Relaxed structures: amorphous Pb45Nb27Hf20Bi8 oxide

A learned potential made each cell by melting and quenching, and DFT then relaxed it at 0 K.

A cell of the glass, with its volume free (Bi3Hf7Nb11O63Pb17), relaxed in r2SCAN+rVV10:
101
Lattice="11.7113 0 0 0 11.7113 0 0 0 11.7113" pbc="T T T"
Hf 9.78 8.558 0.095
O 9.262 0.859 0.251
O 10.181 3.693 0.355
Nb 4.51 4.179 0.431
O 2.434 10.893 0.452
O 0.375 1.128 0.602
O 6.271 4.199 0.746
O 10.617 6.844 0.776
O 4.611 8.455 0.83
O 4.196 2.243 0.945
Hf 2.45 1.12 1.004
Pb 2.125 8.821 1.027
O 10.991 10.007 0.958
Nb 0.069 3.085 1.104
Pb 7.163 10.32 1.463
O 8.408 8.395 1.64
Hf 10.588 0.077 1.729
Pb 8.496 3.085 1.97
O 3.729 4.783 2.079
Pb 6.993 6.594 2.19
O 10.578 2.137 2.441
O 1.672 2.514 2.394
O 0.23 4.609 2.38
O 8.804 5.213 2.655
O 8.958 11.145 2.719
O 3.319 0.313 2.757
Bi 10.609 6.275 2.852
O 6.558 0.412 3.211
Pb 4.946 1.836 3.193
Hf 2.146 4.415 3.212
O 2.024 9.442 3.166
O 0.002 11.692 3.495
O 1.914 6.233 3.998
Pb 3.673 7.737 3.971
Pb 11.125 9.416 4.251
Nb 2.608 10.98 4.262
O 6.283 6.928 4.406
Hf 8.142 0.251 4.466
Bi 11.343 1.812 4.583
O 9.163 1.879 4.572
O 9.191 7.43 4.877
O 4.07 10.234 4.94
O 2.55 3.735 4.994
O 10.905 5.084 5.227
O 2.334 0.856 5.38
Pb 7.351 8.586 5.511
O 9.36 10.622 5.463
O 1.195 10.165 5.583
O 6.978 0.643 6.104
Pb 6.419 5.373 6.107
O 11.653 7.777 6.111
Nb 10.136 6.426 6.182
O 2.976 7.748 6.173
Pb 4.017 2.642 6.339
Pb 1.743 5.532 6.339
O 10.881 0.831 6.696
O 8.563 5.658 7.023
Nb 1.642 8.795 6.989
O 4.099 4.995 7.253
Pb 1.473 0.412 7.4
O 6.706 7.357 7.367
Hf 9.888 10.799 7.419
O 9.421 8.704 7.664
Pb 4.875 9.333 7.672
Pb 10.146 2.969 7.784
Nb 6.759 0.861 7.939
O 11.649 9.867 7.913
O 2.538 2.562 7.959
O 6.335 2.705 8.022
O 2.706 10.002 7.958
O 10.787 6.273 8.085
O 5.069 0.123 8.196
O 8.066 11.105 8.272
O 1.173 7.703 8.453
Nb 10.952 8.104 8.708
Hf 7.857 6.556 8.91
O 8.609 1.88 8.966
O 6.209 5.254 9.077
Nb 4.146 5.367 9.089
O 4.151 7.258 9.129
O 0.143 2.867 9.341
O 2.271 4.97 9.328
O 10.325 11.598 9.384
O 8.763 4.823 9.606
Nb 1.943 3.062 9.69
Bi 7.153 3.402 9.937
O 9.418 7.455 10.01
O 5.042 9.518 9.977
O 6.841 0.71 10.209
O 4.253 3.621 10.239
Nb 8.7 0.132 10.333
Pb 0.696 10.954 10.339
O 11.409 8.821 10.427
Pb 10.858 5.373 10.549
Pb 4.649 11.695 10.504
O 2.471 1.441 10.595
O 6.857 7.387 10.633
Nb 5.09 7.833 10.867
O 8.497 10.101 11.077
O 4.356 5.953 11.262
O 1.466 3.662 11.663

A cell of the glass, with its volume free (Bi3Hf7Nb11O63Pb17), relaxed in r2SCAN+rVV10:
101
Lattice="11.8405 0 0 0 11.8405 0 0 0 11.8405" pbc="T T T"
O 5.124 0.38 0
O 1.502 4.728 0.425
O 2.218 1.802 0.537
Pb 10.987 4.681 0.47
O 3.802 6.962 0.476
Pb 0.534 11.789 0.49
O 10.33 2.18 0.823
O 11.09 9.218 0.779
Hf 6.345 10.865 0.758
O 4.051 4.156 0.861
Pb 6.078 7.075 0.884
O 5.043 9.319 0.883
O 7.834 0.743 1.015
O 8.046 9.489 1.192
O 2 8.552 1.408
Nb 2.346 3.304 1.6
O 6.987 4.719 1.937
Hf 2.911 6.957 2.418
Nb 0.102 8.824 2.365
O 0.646 3.292 2.507
Hf 5.145 4.317 2.584
O 4.933 6.334 2.748
O 5.914 2.293 2.783
O 10.459 5.226 2.846
O 6.468 11.105 2.754
O 0.826 10.445 2.899
O 3.513 2.74 3.038
O 0.762 7.073 3.043
Hf 7.501 1.05 3.089
O 2.433 5.11 3.072
Pb 10.904 1.76 3.26
O 8.83 2.559 3.437
Pb 3.3 10.423 3.384
Bi 8.147 9.659 3.5
O 10.474 8.814 3.582
Pb 8.435 4.731 3.665
Hf 0.437 5.063 3.684
O 3.312 8.146 3.927
O 8.924 11.582 3.859
Nb 4.902 2.072 4.572
O 5.136 4.045 4.626
O 3.606 0.765 4.772
O 11.551 3.336 4.947
O 6.525 1.173 4.963
O 6.065 9.314 5.06
O 2.168 10.338 5.331
Pb 0.021 11.138 5.319
Pb 5.03 6.276 5.536
O 0.606 5.667 5.581
Pb 10.232 7.666 5.719
Pb 1.859 7.97 5.781
O 8.646 9.251 5.882
Pb 1.915 2.853 6.023
O 11.599 9.221 6.455
Pb 8.488 0.645 6.609
O 4.539 2.355 6.648
Nb 6.909 9.051 6.608
Bi 10.958 4.404 6.752
O 1.207 0.889 6.905
Pb 3.222 11.532 6.878
O 6.834 7.182 6.977
O 3.559 7.063 7.269
O 9.877 2.521 7.45
O 5.567 4.838 7.46
O 10.729 11.706 7.742
O 5.236 9.385 7.793
O 7.378 10.605 7.819
O 7.266 2.379 7.855
O 0.554 3.242 7.866
O 2.314 9.424 7.977
Nb 5.502 3.027 8.104
O 8.59 5.216 8.092
O 10.864 7.253 8.344
Nb 11.586 1.382 8.422
Nb 3.706 8.319 8.629
Pb 0.03 9.548 8.634
Nb 6.686 6.021 8.733
O 5.493 0.564 8.879
Hf 8.744 3.278 9.046
Nb 5.996 10.726 9.208
O 5.241 6.963 9.441
Nb 9.726 6.355 9.484
O 4.495 2.977 9.642
O 7.974 7.245 9.583
O 6.827 4.398 9.696
O 0.707 0.675 9.795
O 10.189 1.875 9.841
O 10.192 4.539 9.902
O 4.426 9.821 10.047
O 2.63 7.847 10.129
Pb 3.23 0.678 10.456
O 7.891 2.19 10.585
O 7.172 10.536 10.678
Pb 3.12 5.359 10.771
O 10.115 6.92 11.21
O 9.981 11.358 11.298
Bi 9.299 9.254 11.351
Nb 9.268 1.224 11.533
O 2.284 10.709 11.579
Pb 5.917 2.581 11.693
Hf 3.289 9 11.709

A cell of the glass, with its volume free (Bi3Hf7Nb11O63Pb17), relaxed in r2SCAN+rVV10:
101
Lattice="11.7358 0 0 0 11.7358 0 0 0 11.7358" pbc="T T T"
O 7.813 6.994 0.03
O 3.288 8.777 0.445
Pb 8.125 9.579 0.503
O 4.704 2.674 0.619
Hf 9.076 3.4 0.751
O 10.547 7.355 0.827
O 10.585 11.704 0.752
Hf 3.591 6.723 0.948
Nb 3.091 1.881 1.075
O 5.115 5.371 1.194
O 1.471 6.861 1.157
O 1.688 3.062 1.251
O 7.693 4.832 1.404
Nb 9.14 6.27 1.439
O 5.997 10.001 1.379
Pb 6.738 0.77 1.686
O 3.758 0.152 1.917
Bi 0.494 8.634 1.903
O 8.83 1.887 2.021
Hf 4.018 9.797 1.997
O 10.042 4.657 2.209
Nb 10.043 0.195 2.553
Pb 0.879 5.137 2.616
O 4.566 7.892 2.67
O 8.364 11.106 2.739
O 3.133 5.695 2.755
O 8.697 7.222 2.924
O 2.25 9.412 3.055
O 3.483 2.403 3.247
Pb 4.966 4.271 3.228
O 11.089 10.547 3.288
Pb 6.822 8.962 3.431
O 0.265 7.427 3.615
O 5.916 1.328 3.735
O 10.761 1.584 3.705
O 4.748 10.456 3.926
Nb 4.196 0.729 3.998
O 2.176 0.326 4.127
Pb 9.429 3.385 4.419
Bi 3.276 7.228 4.391
Pb 1.074 2.235 4.595
Pb 10.095 7.543 4.911
Bi 1.075 10.368 4.856
O 3.815 5.259 5.208
O 10.717 5.255 5.377
O 5.199 8.046 5.546
O 7.73 6.804 5.793
O 6.998 9.915 5.774
O 4.26 0.337 5.903
Hf 4.719 10.107 6.009
O 2.866 9.38 6.155
O 0.749 0.535 6.39
O 1.295 4.069 6.402
O 10.238 2.283 6.488
Nb 6.827 8.101 6.634
O 4.035 2.961 6.816
Nb 3.122 4.48 6.838
O 0.26 9.247 6.899
Nb 11.721 5.555 6.993
O 1.606 6.634 6.98
O 9.993 10.935 7.189
O 10.661 7.092 7.406
Nb 10.86 0.896 7.477
Pb 6.434 4.884 7.736
O 4.412 5.727 7.723
Hf 1.914 8.563 7.828
O 5.48 9.768 7.809
Pb 7.615 11.059 7.763
Pb 2.559 0.822 7.918
O 8.405 8.802 7.903
O 6.432 7.227 8.271
Hf 10.542 9.078 8.255
O 11.362 4.656 8.59
O 2.456 10.402 8.74
O 9.352 1.157 8.887
O 2.597 4.418 8.857
O 0.337 1.275 8.956
O 3.178 7.583 9.161
Pb 9.321 3.822 9.321
O 0.527 8.573 9.385
Nb 7.934 7.563 9.642
O 7.682 5.638 9.652
Nb 3.763 5.803 9.654
O 9.754 7.807 9.844
O 10.593 10.62 9.824
O 5.303 4.429 9.923
Pb 4.683 9.24 10.044
O 7.075 9.081 10.297
Pb 5.615 2.233 10.358
Pb 1.074 3.13 10.392
Nb 9.781 0.449 10.618
Pb 1.186 10.463 10.604
Pb 11.675 6.494 10.7
O 5.041 6.84 10.892
O 2.617 1.262 11.112
O 10.216 2.287 11.14
O 8.094 11.724 11.105
O 7.41 3.276 11.21
O 2.782 5.473 11.219
O 9.88 4.936 11.331
Hf 6.509 5.303 11.523

A cell of the glass, with its volume free (Bi3Hf8Nb11O65Pb17), relaxed in r2SCAN+rVV10:
104
Lattice="11.8344 0 0 0 11.8344 0 0 0 11.8344" pbc="T T T"
O 1.897 1.065 0.021
O 6.572 10.603 0.026
Nb 7.876 5.496 0.162
Hf 1.728 3.1 0.305
O 11.358 2.812 0.446
O 3.583 3.82 0.352
O 6.877 4.023 0.641
O 4.908 8.681 0.595
O 1.06 10.506 0.573
O 8.373 9.026 0.734
Hf 9.989 1.174 0.838
Nb 4.728 10.84 0.819
O 7.961 0.983 1.106
O 5.263 0.764 1.315
O 9.787 11.088 1.391
O 0.989 4.536 1.608
O 9.093 5.607 1.601
O 4.524 6.106 1.571
O 7.101 7.103 1.621
Hf 7.81 10.808 1.698
O 10.651 7.847 1.794
Hf 1.581 0.111 1.897
O 3.285 10.728 2.053
O 11.555 0.834 2.27
O 1.862 2.213 2.328
Nb 8.937 7.677 2.38
Hf 5.284 7.878 2.465
O 9.724 2.431 2.597
Hf 11.719 3.028 2.624
O 5.983 9.941 2.554
Pb 0.734 6.319 2.86
Pb 4.247 4.409 2.956
O 8.604 9.392 3.197
Pb 6.322 1.638 3.475
Pb 8.401 4.41 3.462
O 3.626 7.908 3.561
O 7.646 11.644 3.698
O 11.216 4.671 3.826
O 1.755 11.682 3.979
O 6.096 5.189 4.134
O 2.616 5.51 4.132
O 8.963 6.821 4.067
Pb 10.146 0.719 4.271
O 6.277 8.181 4.299
O 4.573 0.826 4.514
Bi 3.484 10.441 4.513
O 0.042 2.338 4.562
Nb 7.181 9.858 4.605
Pb 2.395 1.886 4.696
Nb 2.875 7.135 5.28
O 2.344 8.9 5.622
Nb 11.057 3.963 5.684
Pb 6.981 6.527 5.679
O 9.564 2.816 5.778
O 6.015 10.702 5.835
O 8.38 9.266 5.857
O 6.569 1.782 6.006
Pb 10.393 7.766 6.033
Bi 4.502 4.11 6.228
O 10.248 5.499 6.221
O 4.381 6.634 6.244
O 1.351 6.512 6.314
O 3.422 11.499 6.517
Nb 5.134 0.579 6.61
O 0.698 3.746 6.875
O 4.148 2.173 7.241
O 6.217 4.592 7.285
Pb 0.839 0.821 7.495
Pb 7.989 2.7 7.47
O 8.951 0.537 7.89
O 3.343 4.637 8.013
Bi 1.285 5.377 8.167
O 9.689 7.483 8.217
Pb 7.557 10.198 8.213
O 5.673 0 8.322
Pb 5.256 6.236 8.645
O 11.162 2.015 8.834
O 10.825 4.917 8.944
Pb 3.943 10.165 8.922
O 11.61 11.211 8.931
O 2.203 0.471 9.223
Nb 9.966 0.353 9.432
Pb 3.662 2.624 9.403
O 6.154 8.903 9.581
Nb 10.015 6.509 9.732
O 1.688 9.62 10.032
O 5.145 4.371 10.098
O 8.982 10.748 10.113
Hf 10.878 3.346 10.257
O 1.107 3.664 10.314
O 11.537 7.14 10.5
Nb 1.162 11.389 10.581
O 9.349 1.849 10.686
O 3.239 6.452 10.659
O 9.202 4.732 10.798
O 8.503 7.171 10.829
O 3.852 11.024 11.052
O 11.249 0.254 11.181
O 6.175 6.414 11.219
Hf 6.735 8.491 11.399
Pb 6.559 1.81 11.489
Nb 4.456 5.412 11.536
Pb 1.693 8.094 11.626
Pb 10.435 9.511 11.711
